Relaxed point defects in Y3Sc2Ga3O12 (Ia-3d)

Each is one defect in a periodic cell, named by the atoms that it adds and removes. Nearby atoms may have rearranged, and its site needn't be the most stable one. Unless it was free, the lattice is the bulk crystal's, which may come from another functional.

One interstitial Cu atom (CuGa12O48Sc8Y12, charge +1), loosely relaxed in r2SCAN:
81
Lattice="6.241 6.241 -6.241 6.241 6.241 6.241 6.241 -6.241 -6.241" pbc="T T T"
O 12.424 0.885 -10.692
Cu 10.824 1.158 -9.929
O 13.707 2.447 -8.965
Ga 10.537 -0.719 -8.592
O 9.629 1.034 -8.504
Ga 12.465 3.134 -7.799
O 10.11 -2.361 -7.584
O 8.625 3.464 -7.418
O 8.134 -0.341 -6.915
O 7.048 -4.265 -6.683
O 11.738 1.929 -6.591
O 13.193 4.342 -6.59
Ga 9.39 4.683 -6.257
Y 9.323 1.588 -6.178
Y 15.608 4.705 -6.238
Ga 9.307 -1.501 -6.114
O 6.949 1.959 -5.874
O 10.571 -0.318 -5.488
O 8.216 5.899 -5.548
O 14.386 6.617 -5.508
O 14.834 2.768 -5.087
O 10.105 3.487 -5.051
O 8.666 -2.806 -5.048
Y 6.346 -3.047 -4.712
Ga 6.212 3.16 -4.669
Y 12.44 3.152 -4.7
O 6.624 -0.717 -4.309
O 12.856 0.782 -4.275
O 12.076 5.546 -4.336
O 9.015 1.211 -3.855
O 15.871 5.009 -3.869
O 9.695 7.447 -3.854
O 7.44 3.869 -3.486
O 13.663 8.631 -3.475
O 5.032 2.43 -3.436
Sc 15.514 3.052 -3.196
Y 13.945 6.262 -3.176
Y 4.709 0.016 -3.118
Ga 7.821 0.018 -3.108
Y 10.931 0.03 -3.099
Sc 9.366 3.154 -3.127
Y 7.767 6.279 -3.127
Ga 10.885 6.256 -3.109
Sc 9.382 9.364 -3.077
O 5.038 -2.376 -2.783
O 11.274 2.399 -2.775
O 13.632 3.887 -2.812
O 9.031 -1.169 -2.375
O 9.708 5.059 -2.359
O 2.798 1.206 -2.347
O 6.611 0.761 -1.93
O 6.019 5.463 -1.854
O 12.109 6.992 -1.931
Y 6.347 3.101 -1.551
Ga 12.463 3.154 -1.582
Y 12.47 9.38 -1.544
O 8.631 2.786 -1.194
O 10.127 9.027 -1.171
O 4.323 -0.35 -0.771
O 10.558 0.38 -0.73
O 8.191 6.6 -0.724
O 11.737 4.325 -0.341
Sc 0.03 0.029 -0.031
Sc 6.22 0.016 -0.017
Y 3.093 1.521 0.023
Ga 9.346 1.57 -0.011
Y 9.373 4.7 -0.005
Sc 12.46 6.277 0.004
Ga 9.376 7.809 -0.009
Sc 6.303 6.271 0.071
O 5.435 1.998 0.296
O 7.022 4.313 0.393
O 11.739 10.596 0.356
O 10.548 6.611 0.771
O 10.082 2.756 1.219
Ga 6.216 3.132 1.559
O 9.015 5.083 2.408
O 5.049 3.875 2.777
Sc 9.298 3.218 3.145
Ga 7.809 6.272 3.153
O 6.603 5.496 4.3

One interstitial Cu atom (CuGa12O48Sc8Y12, charge +3), loosely relaxed in r2SCAN:
81
Lattice="6.241 6.241 -6.241 6.241 6.241 6.241 6.241 -6.241 -6.241" pbc="T T T"
O 11.997 0.75 -10.466
Ga 11.254 -0.911 -9.948
O 13.433 2.271 -8.986
Cu 11.672 1.389 -8.754
O 9.845 1.235 -8.668
Ga 12.518 3.458 -7.803
O 8.634 3.49 -7.447
O 8.181 -0.314 -7.021
O 11.69 1.914 -6.966
O 6.963 -4.275 -6.537
O 13.243 4.361 -6.476
Ga 9.354 -1.549 -6.271
Y 9.335 1.557 -6.25
Ga 9.391 4.674 -6.234
Y 15.532 4.695 -6.249
O 6.978 1.972 -5.955
O 10.568 -0.33 -5.566
O 8.161 5.878 -5.498
O 14.421 6.65 -5.493
O 5.481 4.496 -5.436
O 10.186 3.418 -5.094
O 8.626 -2.73 -5.011
O 14.807 2.712 -5.049
Y 6.259 -2.941 -4.762
Ga 6.33 3.004 -4.637
Y 12.519 3.145 -4.606
O 6.588 -0.677 -4.362
O 12.787 0.713 -4.383
O 12.184 5.521 -4.287
O 9.008 1.17 -3.879
O 15.77 4.959 -3.886
O 9.709 7.434 -3.822
O 7.513 3.803 -3.477
O 13.692 8.663 -3.461
O 5.043 2.451 -3.439
Y 10.89 -0.016 -3.156
Ga 7.783 0.01 -3.133
Y 4.651 0.052 -3.139
Sc 15.516 3.037 -3.083
Sc 9.422 3.071 -3.113
Y 7.958 6.111 -3.14
Ga 10.976 6.259 -3.119
Y 14.11 6.271 -3.13
O 5.06 -2.239 -2.802
O 11.316 2.307 -2.753
O 13.634 3.83 -2.76
O 8.91 -1.244 -2.374
O 2.717 1.146 -2.358
O 9.787 5.022 -2.415
O 5.921 5.389 -2.077
O 12.15 7.054 -1.951
O 6.574 0.729 -1.931
Ga 12.456 3.111 -1.551
Y 12.528 9.35 -1.608
Y 6.292 3.045 -1.531
O 8.665 2.762 -1.191
O 3.82 3.442 -1.188
O 10.136 9.082 -1.143
O 8.177 6.584 -0.797
O 4.328 -0.336 -0.702
O 10.554 0.307 -0.729
O 11.745 4.358 -0.396
Sc 12.518 0.063 -0.08
Sc 12.468 6.275 -0.054
Y 3.132 1.568 0.025
Ga 9.41 1.572 0.02
Y 9.385 4.691 -0.021
Sc 6.259 6.168 -0.036
Ga 9.354 7.807 -0.016
Sc 6.237 0.072 0.053
O 6.983 4.306 0.33
O 5.488 1.953 0.382
O 10.559 6.624 0.723
O 10.15 2.819 1.183
Ga 6.249 3.14 1.559
O 8.984 5.08 2.331
O 5.034 3.86 2.762
Sc 3.166 3.122 3.121
Sc 9.349 3.2 3.084
Ga 7.762 6.238 3.075
O 6.566 5.502 4.314

One interstitial Cu atom (CuGa12O48Sc8Y12, charge -1), loosely relaxed in r2SCAN:
81
Lattice="6.241 6.241 -6.241 6.241 6.241 6.241 6.241 -6.241 -6.241" pbc="T T T"
O 12.389 0.886 -10.696
Cu 10.762 1.101 -9.955
O 13.695 2.48 -9.018
O 9.469 1.335 -8.633
Ga 10.59 -0.587 -8.356
Ga 12.453 3.14 -7.829
O 8.586 3.536 -7.412
O 8.061 -0.338 -6.9
O 7.044 -4.247 -6.671
O 11.721 1.911 -6.655
O 13.204 4.302 -6.59
Ga 9.48 -1.469 -6.342
Y 9.329 1.545 -6.252
Sc 12.451 -0.019 -6.24
Ga 9.394 4.697 -6.242
Y 15.646 4.707 -6.204
Sc 12.485 6.23 -6.245
O 6.949 1.956 -5.929
O 8.212 5.904 -5.532
O 14.423 6.591 -5.5
O 10.561 -0.32 -5.278
O 8.701 -2.689 -5.105
O 14.874 2.795 -5.066
O 10.142 3.467 -5.084
Y 6.357 -3.035 -4.74
Y 12.487 3.115 -4.709
Ga 6.237 3.154 -4.714
O 6.586 -0.702 -4.317
O 12.849 0.798 -4.347
O 12.104 5.515 -4.321
O 8.979 1.241 -3.853
O 9.718 7.486 -3.875
O 15.963 5.031 -3.78
O 7.497 3.82 -3.577
O 5.073 2.378 -3.509
O 13.628 8.676 -3.472
Sc 9.377 3.155 -3.157
Y 7.772 6.27 -3.17
Sc 9.367 -3.063 -3.14
Y 4.684 0.02 -3.133
Ga 7.811 0.016 -3.137
Y 10.92 0.044 -3.103
Ga 10.898 6.276 -3.139
Y 14.005 6.259 -3.127
O 5.029 -2.332 -2.788
O 11.298 2.404 -2.785
O 13.672 3.88 -2.804
O 9.019 -1.144 -2.356
O 2.777 1.177 -2.403
O 9.704 5.082 -2.395
O 6.605 0.725 -1.929
O 6.211 5.309 -1.942
O 12.102 7.005 -1.949
Y 6.32 3.056 -1.577
Ga 12.481 3.171 -1.59
Y 12.466 9.384 -1.569
O 8.639 2.786 -1.21
O 3.937 3.313 -1.211
O 10.101 9.047 -1.194
O 4.332 -0.337 -0.757
O 10.573 0.394 -0.712
O 8.152 6.632 -0.727
O 11.709 4.33 -0.37
Sc 0.056 0.046 -0.042
Y 3.144 1.582 0.003
Ga 9.349 1.579 -0.014
Y 9.329 4.723 -0.027
Sc 12.437 6.279 -0.008
Ga 9.348 7.83 -0.025
O 11.75 10.605 0.329
O 5.546 1.912 0.37
O 6.992 4.312 0.387
O 10.521 6.619 0.735
O 10.073 2.784 1.196
Ga 6.204 3.146 1.565
O 8.994 5.111 2.335
O 5.044 3.884 2.794
Sc 9.277 3.247 3.137
Ga 7.789 6.285 3.084
Sc 9.358 9.326 3.096
O 6.594 5.537 4.269

One interstitial Cu atom (CuGa12O48Sc8Y12, atomic moments summing to 0.8 μB), loosely relaxed in r2SCAN:
81
Lattice="6.241 6.241 -6.241 6.241 6.241 6.241 6.241 -6.241 -6.241" pbc="T T T"
O 12.384 0.866 -10.682
Cu 10.777 1.118 -9.92
Sc 15.606 3.141 -9.331
O 13.689 2.449 -8.982
O 9.495 1.285 -8.585
Ga 10.551 -0.658 -8.43
Ga 12.451 3.134 -7.808
O 8.587 3.529 -7.406
O 8.111 -0.352 -6.909
O 7.039 -4.257 -6.666
O 11.728 1.912 -6.618
O 13.196 4.317 -6.584
Ga 9.366 -1.51 -6.192
Y 9.33 1.573 -6.233
Ga 9.389 4.704 -6.24
Y 15.63 4.708 -6.213
O 6.952 1.953 -5.902
O 8.216 5.921 -5.532
O 14.41 6.601 -5.496
O 10.573 -0.34 -5.398
O 14.857 2.783 -5.066
O 10.122 3.477 -5.07
O 8.656 -2.757 -5.046
Y 6.332 -3.055 -4.712
Y 12.464 3.134 -4.698
Ga 6.225 3.15 -4.69
O 6.605 -0.713 -4.309
O 12.849 0.787 -4.309
O 12.092 5.532 -4.325
O 9.003 1.216 -3.861
O 9.708 7.467 -3.856
O 15.924 5.021 -3.79
O 5.053 2.4 -3.467
O 7.471 3.836 -3.531
O 13.629 8.665 -3.472
Y 7.765 6.268 -3.15
Y 4.701 0.018 -3.122
Ga 7.817 0.014 -3.12
Y 10.918 0.03 -3.105
Sc 9.373 3.148 -3.142
Ga 10.893 6.265 -3.12
Y 13.98 6.271 -3.148
O 5.027 -2.347 -2.776
O 11.286 2.397 -2.778
O 13.649 3.88 -2.805
O 9.021 -1.16 -2.354
O 2.784 1.191 -2.364
O 9.706 5.065 -2.379
O 6.612 0.74 -1.924
O 6.118 5.353 -1.887
O 12.108 6.993 -1.933
Y 6.337 3.071 -1.559
Ga 12.47 3.159 -1.582
Y 12.464 9.382 -1.553
O 8.637 2.783 -1.2
O 3.89 3.551 -1.23
O 10.112 9.037 -1.172
O 4.328 -0.334 -0.757
O 10.566 0.384 -0.72
O 8.177 6.614 -0.72
O 11.722 4.326 -0.351
Sc 0.043 0.039 -0.032
Sc 6.234 -0.001 -0.005
Y 3.129 1.575 0.003
Ga 9.351 1.574 -0.007
Y 9.358 4.708 -0.014
Sc 6.272 6.244 0.039
Sc 12.452 6.273 0.002
Ga 9.364 7.819 -0.006
O 5.494 1.951 0.335
O 11.745 10.598 0.347
O 7.016 4.311 0.398
O 10.542 6.616 0.754
O 10.077 2.773 1.212
Ga 6.2 3.145 1.563
O 9.008 5.113 2.369
O 5.032 3.884 2.784
Sc 9.276 3.238 3.149
Ga 7.798 6.279 3.123
Sc 9.315 9.311 3.085
O 6.59 5.519 4.283

One interstitial Cu atom (CuGa24O96Sc16Y24, charge +2, atomic moments summing to 1 μB), relaxed in r2SCAN:
161
Lattice="0 0 -12.4821 0 12.4821 0 12.4821 0 0" pbc="T T T"
Ga 9.368 1.567 -12.47
O 5.49 1.925 -12.113
O 6.985 4.297 -12.12
O 0.745 8.19 -12.142
O 11.731 10.581 -12.081
O 8.162 0.373 -11.737
O 4.314 5.882 -11.741
O 10.547 6.597 -11.745
O 1.912 12.123 -11.74
O 10.146 2.782 -11.293
O 2.379 3.479 -11.274
O 8.572 8.953 -11.318
O 3.858 9.708 -11.291
Y 0.034 3.273 -11.005
Ga 6.25 3.106 -10.915
Ga -0.001 9.345 -10.924
Y 6.226 9.342 -10.932
O 0.356 5.535 -10.571
O 6.578 6.948 -10.547
O 5.895 11.746 -10.549
O 12.092 0.679 -10.44
O 9.555 11.163 -10.2
O 3.432 1.168 -10.072
O 9.012 5.032 -10.11
O 2.78 7.412 -10.107
O 7.461 2.37 -9.701
O 5.041 3.821 -9.703
O 11.279 8.634 -9.709
O 1.21 10.068 -9.718
Ga 10.88 12.059 -9.471
Sc 9.351 3.138 -9.394
Y 4.68 6.22 -9.366
Ga 7.781 6.198 -9.368
Ga 1.562 6.256 -9.361
Y 10.914 6.277 -9.371
Sc 3.145 9.315 -9.357
Sc 9.284 9.256 -9.376
Y 1.643 12.33 -9.396
Ga 4.687 12.48 -9.359
Y 7.76 12.462 -9.39
Sc 3.136 3.109 -9.349
O 1.078 2.438 -8.972
O 11.31 3.952 -9.01
O 5.051 8.582 -9.006
O 7.404 10.07 -9.016
O 9.906 1.094 -8.701
Cu 11.803 1.56 -8.685
O 2.718 5.021 -8.61
O 8.997 7.37 -8.605
O 3.505 11.254 -8.631
O 5.888 0.751 -8.18
O 6.588 5.458 -8.17
O 0.347 6.969 -8.159
O 12.132 11.649 -8.188
Y 6.239 3.114 -7.784
Ga 0.112 3.541 -7.76
Y 0.01 9.326 -7.794
Ga 6.229 9.336 -7.796
O 10.073 9.718 -7.48
O 3.846 2.779 -7.421
O 8.683 3.43 -7.441
O 2.383 9.006 -7.427
O 1.932 0.338 -7.025
O 10.6 5.885 -6.953
O 4.318 6.582 -6.98
O 8.181 12.164 -7.03
O 11.822 2.026 -6.786
O 6.99 8.161 -6.585
O 5.513 10.55 -6.6
O 0.838 4.439 -6.434
Ga 9.363 10.937 -6.283
Ga 3.109 1.553 -6.247
Y 9.31 1.56 -6.189
Y 3.174 4.703 -6.189
Ga 9.403 4.665 -6.243
Sc 6.259 6.232 -6.239
Sc 0.014 6.346 -6.164
Ga 3.15 7.815 -6.233
Y 9.348 7.801 -6.228
Y 3.142 10.917 -6.236
Sc 0.032 12.464 -6.231
Sc 6.236 12.475 -6.249
O 6.988 1.927 -5.887
O 5.516 4.302 -5.881
O 11.726 8.231 -5.877
O 0.749 10.57 -5.891
O 10.561 12.172 -5.563
O 4.309 0.347 -5.522
O 8.192 5.863 -5.519
O 1.956 6.649 -5.452
O 10.15 3.438 -5.061
O 8.639 9.739 -5.072
O 2.375 2.747 -5.042
O 3.881 9.031 -5.049
Ga 6.245 3.113 -4.667
Ga 0.006 9.405 -4.661
Y 6.244 9.366 -4.68
Y 0.028 3.14 -4.639
O 0.338 0.75 -4.34
O 12.136 5.532 -4.284
O 5.899 6.97 -4.314
O 6.588 11.753 -4.322
O 9.007 1.192 -3.868
O 9.705 7.441 -3.871
O 2.759 11.305 -3.865
O 3.475 5.048 -3.85
O 5.049 2.375 -3.467
O 7.442 3.848 -3.468
O 1.185 8.654 -3.458
O 11.29 10.144 -3.468
Ga 1.553 0.014 -3.129
Y 4.673 0.003 -3.121
Ga 7.787 0.007 -3.125
Y 10.905 0.006 -3.118
Sc 3.127 3.116 -3.116
Sc 9.369 3.127 -3.115
Ga 4.688 6.243 -3.118
Y 7.8 6.236 -3.124
Y 1.57 6.26 -3.107
Ga 10.916 6.266 -3.109
Sc 3.125 9.373 -3.12
Sc 9.359 9.37 -3.139
O 11.3 2.369 -2.768
O 1.187 3.856 -2.775
O 7.435 8.632 -2.779
O 5.052 10.114 -2.77
O 2.751 1.196 -2.369
O 9.72 5.053 -2.394
O 3.478 7.439 -2.386
O 9.002 11.3 -2.395
O 6.587 0.745 -1.929
O 5.89 5.487 -1.932
O 12.126 7.02 -1.931
O 0.341 11.782 -1.921
Y 6.242 3.118 -1.553
Ga 12.479 3.122 -1.566
Y 0.004 9.382 -1.56
Ga 6.239 9.359 -1.568
O 8.643 2.773 -1.188
O 3.849 3.462 -1.18
O 10.1 9.019 -1.198
O 2.379 9.72 -1.193
O 8.169 6.571 -0.761
O 10.541 0.341 -0.726
O 1.929 5.894 -0.738
O 4.3 12.141 -0.729
O 11.751 4.349 -0.385
O 5.506 8.163 -0.358
O 6.97 10.555 -0.355
O 0.71 1.952 -0.311
Y 9.309 10.899 -0.054
Sc 6.236 0.004 -0.007
Sc 12.469 0.01 -0.015
Y 3.123 1.56 -0.002
Ga 3.122 4.685 0.001
Y 9.356 4.686 -0.022
Sc 6.24 6.229 -0.005
Sc 12.476 6.287 -0.025
Y 3.135 7.801 -0.015
Ga 9.353 7.787 -0.03
Ga 3.12 10.918 -0.002
